Relaxed surfaces of LaLu7Ir8 (P4/mmm)

Miller indices refer to the conventional cell with roughly a = 3.3 Å, c = 27.7 Å. A slab's termination, or an adsorbate's site, needn't be the most stable one. Unless it was free, the lattice is the bulk crystal's, which may come from another functional.

A (001) slab with La beyond the crystal's formula (Ir8La2Lu7), relaxed in r2SCAN:
17
Lattice="3.3038 0 0 0 3.3038 0 0 0 43.5552" pbc="T T F"
La 0 0 8.074
Ir 1.652 1.652 9.891
Lu 0 0 11.65
Ir 1.652 1.652 13.325
Lu 0 0 15.029
Ir 1.652 1.652 16.715
Lu 0 0 18.405
Ir 1.652 1.652 20.091
Lu 0 0 21.778
Ir 1.652 1.652 23.464
Lu 0 0 25.15
Ir 1.652 1.652 26.84
Lu 0 0 28.527
Ir 1.652 1.652 30.23
Lu 0 0 31.906
Ir 1.652 1.652 33.664
La 0 0 35.481

A (001) slab with Lu2 beyond the crystal's formula (Ir16La2Lu16), relaxed in r2SCAN:
34
Lattice="4.6723 0 0 0 4.6723 0 0 0 43.5552" pbc="T T F"
La 2.336 2.336 7.867
Lu 0 0 8.379
Ir 2.336 0 9.813
Ir 0 2.336 9.813
Lu 0 0 11.63
Lu 2.336 2.336 11.555
Ir 2.336 0 13.284
Ir 0 2.336 13.284
Lu 0 0 15.005
Lu 2.336 2.336 14.989
Ir 2.336 0 16.693
Ir 0 2.336 16.693
Lu 0 0 18.392
Lu 2.336 2.336 18.389
Ir 2.336 0 20.083
Ir 0 2.336 20.083
Lu 0 0 21.778
Lu 2.336 2.336 21.778
Ir 2.336 0 23.472
Ir 0 2.336 23.472
Lu 0 0 25.163
Lu 2.336 2.336 25.167
Ir 2.336 0 26.862
Ir 0 2.336 26.862
Lu 0 0 28.55
Lu 2.336 2.336 28.566
Ir 2.336 0 30.271
Ir 0 2.336 30.271
Lu 0 0 31.926
Lu 2.336 2.336 32
Ir 2.336 0 33.743
Ir 0 2.336 33.743
Lu 0 0 35.177
La 2.336 2.336 35.688

A (001) slab with Ir6La2Lu5 beyond the crystal's formula (Ir14La3Lu12), relaxed in r2SCAN:
29
Lattice="3.3038 0 0 0 3.3038 0 0 0 64.0414" pbc="T T F"
La 0 0 7.756
Ir 1.652 1.652 9.573
Lu 0 0 11.331
Ir 1.652 1.652 13.006
Lu 0 0 14.715
Ir 1.652 1.652 16.398
Lu 0 0 18.097
Ir 1.652 1.652 19.78
Lu 0 0 21.482
Ir 1.652 1.652 23.164
Lu 0 0 24.878
Ir 1.652 1.652 26.558
Lu 0 0 28.295
Ir 1.652 1.652 29.951
La 0 0 32.021
Ir 1.652 1.652 34.09
Lu 0 0 35.746
Ir 1.652 1.652 37.484
Lu 0 0 39.164
Ir 1.652 1.652 40.878
Lu 0 0 42.559
Ir 1.652 1.652 44.262
Lu 0 0 45.944
Ir 1.652 1.652 47.643
Lu 0 0 49.327
Ir 1.652 1.652 51.035
Lu 0 0 52.71
Ir 1.652 1.652 54.468
La 0 0 56.286

A (001) slab with Ir4LaLu5 beyond the crystal's formula (Ir28La4Lu26), relaxed in r2SCAN:
58
Lattice="4.6723 0 0 0 4.6723 0 0 0 64.0414" pbc="T T F"
La 0 0 7.53
Lu 2.336 2.336 8.045
Ir 2.336 0 9.479
Ir 0 2.336 9.479
Lu 0 0 11.223
Lu 2.336 2.336 11.301
Ir 2.336 0 12.951
Ir 0 2.336 12.951
Lu 0 0 14.657
Lu 2.336 2.336 14.675
Ir 2.336 0 16.36
Ir 0 2.336 16.36
Lu 0 0 18.062
Lu 2.336 2.336 18.067
Ir 2.336 0 19.756
Ir 0 2.336 19.756
Lu 0 0 21.465
Lu 2.336 2.336 21.466
Ir 2.336 0 23.154
Ir 0 2.336 23.154
Lu 0 0 24.875
Lu 2.336 2.336 24.876
Ir 2.336 0 26.559
Ir 0 2.336 26.559
Lu 0 0 28.306
Lu 2.336 2.336 28.306
Ir 2.336 0 29.953
Ir 0 2.336 29.953
La 0 0 32.021
La 2.336 2.336 32.021
Ir 2.336 0 34.089
Ir 0 2.336 34.089
Lu 0 0 35.736
Lu 2.336 2.336 35.736
Ir 2.336 0 37.483
Ir 0 2.336 37.483
Lu 0 0 39.166
Lu 2.336 2.336 39.166
Ir 2.336 0 40.887
Ir 0 2.336 40.887
Lu 0 0 42.576
Lu 2.336 2.336 42.575
Ir 2.336 0 44.285
Ir 0 2.336 44.285
Lu 0 0 45.979
Lu 2.336 2.336 45.974
Ir 2.336 0 47.681
Ir 0 2.336 47.681
Lu 0 0 49.384
Lu 2.336 2.336 49.366
Ir 2.336 0 51.09
Ir 0 2.336 51.09
Lu 2.336 2.336 52.741
Lu 0 0 52.819
Ir 2.336 0 54.563
Ir 0 2.336 54.563
Lu 2.336 2.336 55.996
La 0 0 56.511
